Relaxed structures: Ta4Nb5

In Ta4Nb5, one Ta atom in 16 (next to 8 Nb) was replaced by Mn, Hf or Pb. All runs used one cell of 36 atoms, in which the atoms and the lattice relaxed.

Mn substituting for Ta (next to 8 Nb) in Ta4Nb5 (P-3m1), 1 in 16, relaxed in r2SCAN:
{"group": "P3m1", "cell": {"a": 9.323, "c": 8.526}, "sites": [["Mn", "1c", "2/3", "1/3", 0.1113], ["Nb", "1a", 0, 0, 0.2185], ["Nb", "1a", 0, 0, 0.5533], ["Nb", "1b", "1/3", "2/3", 0.0021], ["Nb", "1c", "2/3", "1/3", 0.4386], ["Nb", "1c", "2/3", "1/3", 0.7917], ["Nb", "3d", 0.1653, 0.3305, 0.7792], ["Nb", "3d", 0.1682, 0.3363, 0.4478], ["Nb", "3d", 0.3444, 0.1722, 0.0044], ["Nb", "3d", 0.5013, 0.0026, 0.5502], ["Nb", "3d", 0.5057, 0.0114, 0.2158], ["Ta", "1a", 0, 0, 0.8906], ["Ta", "1b", "1/3", "2/3", 0.3272], ["Ta", "1b", "1/3", "2/3", 0.6672], ["Ta", "3d", 0.0044, 0.5022, 0.8836], ["Ta", "3d", 0.1668, 0.3337, 0.1137], ["Ta", "3d", 0.3298, 0.1649, 0.3345], ["Ta", "3d", 0.3358, 0.1679, 0.6706]]}

Mn substituting for Ta (next to 8 Nb) in Ta4Nb5 (P-3m1), 1 in 16, relaxed in PBEsol:
{"group": "P3m1", "cell": {"a": 9.245, "c": 8.453}, "sites": [["Mn", "1c", "2/3", "1/3", 0.1113], ["Nb", "1a", 0, 0, 0.2196], ["Nb", "1a", 0, 0, 0.5538], ["Nb", "1b", "1/3", "2/3", 0.0016], ["Nb", "1c", "2/3", "1/3", 0.4393], ["Nb", "1c", "2/3", "1/3", 0.7893], ["Nb", "3d", 0.1657, 0.3314, 0.7791], ["Nb", "3d", 0.1677, 0.3355, 0.4474], ["Nb", "3d", 0.3428, 0.1714, 0.0037], ["Nb", "3d", 0.5011, 0.0023, 0.5511], ["Nb", "3d", 0.5049, 0.0098, 0.217], ["Ta", "1a", 0, 0, 0.89], ["Ta", "1b", "1/3", "2/3", 0.3283], ["Ta", "1b", "1/3", "2/3", 0.6667], ["Ta", "3d", 0.0025, 0.5013, 0.8856], ["Ta", "3d", 0.1667, 0.3335, 0.1131], ["Ta", "3d", 0.3315, 0.1657, 0.3331], ["Ta", "3d", 0.3354, 0.1677, 0.6698]]}

Hf substituting for Ta (next to 8 Nb) in Ta4Nb5 (P-3m1), 1 in 16, relaxed in r2SCAN:
{"group": "P3m1", "cell": {"a": 9.378, "c": 8.56}, "sites": [["Hf", "1c", "2/3", "1/3", 0.1166], ["Nb", "1a", 0, 0, 0.2207], ["Nb", "1a", 0, 0, 0.55], ["Nb", "1b", "1/3", "2/3", 0.999], ["Nb", "1c", "2/3", "1/3", 0.4566], ["Nb", "1c", "2/3", "1/3", 0.7744], ["Nb", "3d", 0.0013, 0.5007, 0.5519], ["Nb", "3d", 0.006, 0.503, 0.221], ["Nb", "3d", 0.1663, 0.3325, 0.4483], ["Nb", "3d", 0.1671, 0.3341, 0.7804], ["Nb", "3d", 0.3281, 0.164, 0.9986], ["Ta", "1a", 0, 0, 0.8828], ["Ta", "1b", "1/3", "2/3", 0.3339], ["Ta", "1b", "1/3", "2/3", 0.6686], ["Ta", "3d", 0.1667, 0.3333, 0.1142], ["Ta", "3d", 0.3319, 0.1659, 0.6677], ["Ta", "3d", 0.3336, 0.1668, 0.3312], ["Ta", "3d", 0.5002, 0.0004, 0.8858]]}

Hf substituting for Ta (next to 8 Nb) in Ta4Nb5 (P-3m1), 1 in 16, relaxed in PBEsol:
{"group": "P3m1", "cell": {"a": 9.294, "c": 8.498}, "sites": [["Hf", "1c", "2/3", "1/3", 0.1154], ["Nb", "1a", 0, 0, 0.2214], ["Nb", "1a", 0, 0, 0.551], ["Nb", "1b", "1/3", "2/3", 0.999], ["Nb", "1c", "2/3", "1/3", 0.4547], ["Nb", "1c", "2/3", "1/3", 0.7747], ["Nb", "3d", 0.0011, 0.5005, 0.5524], ["Nb", "3d", 0.0053, 0.5026, 0.2217], ["Nb", "3d", 0.1663, 0.3326, 0.448], ["Nb", "3d", 0.167, 0.3339, 0.7797], ["Nb", "3d", 0.3286, 0.1643, 0.9986], ["Ta", "1a", 0, 0, 0.8846], ["Ta", "1b", "1/3", "2/3", 0.3335], ["Ta", "1b", "1/3", "2/3", 0.6684], ["Ta", "3d", 0.1667, 0.3333, 0.1134], ["Ta", "3d", 0.3323, 0.1661, 0.6675], ["Ta", "3d", 0.3336, 0.1668, 0.3313], ["Ta", "3d", 0.5002, 0.0003, 0.8866]]}

Pb substituting for Ta (next to 8 Nb) in Ta4Nb5 (P-3m1), 1 in 16, relaxed in r2SCAN:
{"group": "P3m1", "cell": {"a": 9.378, "c": 8.593}, "sites": [["Nb", "1a", 0, 0, 0.4552], ["Nb", "1a", 0, 0, 0.7739], ["Nb", "1b", "1/3", "2/3", 0.2203], ["Nb", "1b", "1/3", "2/3", 0.5543], ["Nb", "1c", "2/3", "1/3", 0.001], ["Nb", "3d", 0.0011, 0.5005, 0.7793], ["Nb", "3d", 0.1704, 0.3408, 0.9974], ["Nb", "3d", 0.3338, 0.1669, 0.5526], ["Nb", "3d", 0.3419, 0.1709, 0.224], ["Nb", "3d", 0.5006, 0.0011, 0.4464], ["Pb", "1a", 0, 0, 0.1141], ["Ta", "1b", "1/3", "2/3", 0.8833], ["Ta", "1c", "2/3", "1/3", 0.335], ["Ta", "1c", "2/3", "1/3", 0.6665], ["Ta", "3d", 0.0001, 0.5001, 0.1126], ["Ta", "3d", 0.1669, 0.3338, 0.6683], ["Ta", "3d", 0.169, 0.3379, 0.3337], ["Ta", "3d", 0.3386, 0.1693, 0.8846]]}

Pb substituting for Ta (next to 8 Nb) in Ta4Nb5 (P-3m1), 1 in 16, relaxed in PBEsol:
{"group": "P3m1", "cell": {"a": 9.298, "c": 8.522}, "sites": [["Nb", "1a", 0, 0, 0.2208], ["Nb", "1a", 0, 0, 0.5543], ["Nb", "1b", "1/3", "2/3", 0.0008], ["Nb", "1c", "2/3", "1/3", 0.4536], ["Nb", "1c", "2/3", "1/3", 0.7739], ["Nb", "3d", 0.0001, 0.5, 0.5535], ["Nb", "3d", 0.0083, 0.5042, 0.2241], ["Nb", "3d", 0.1663, 0.3326, 0.779], ["Nb", "3d", 0.167, 0.3341, 0.4462], ["Nb", "3d", 0.3259, 0.163, 0.9976], ["Pb", "1c", "2/3", "1/3", 0.1133], ["Ta", "1a", 0, 0, 0.8838], ["Ta", "1b", "1/3", "2/3", 0.3352], ["Ta", "1b", "1/3", "2/3", 0.6665], ["Ta", "3d", 0.0039, 0.502, 0.8857], ["Ta", "3d", 0.1666, 0.3332, 0.1121], ["Ta", "3d", 0.3298, 0.1649, 0.3333], ["Ta", "3d", 0.3331, 0.1666, 0.6676]]}
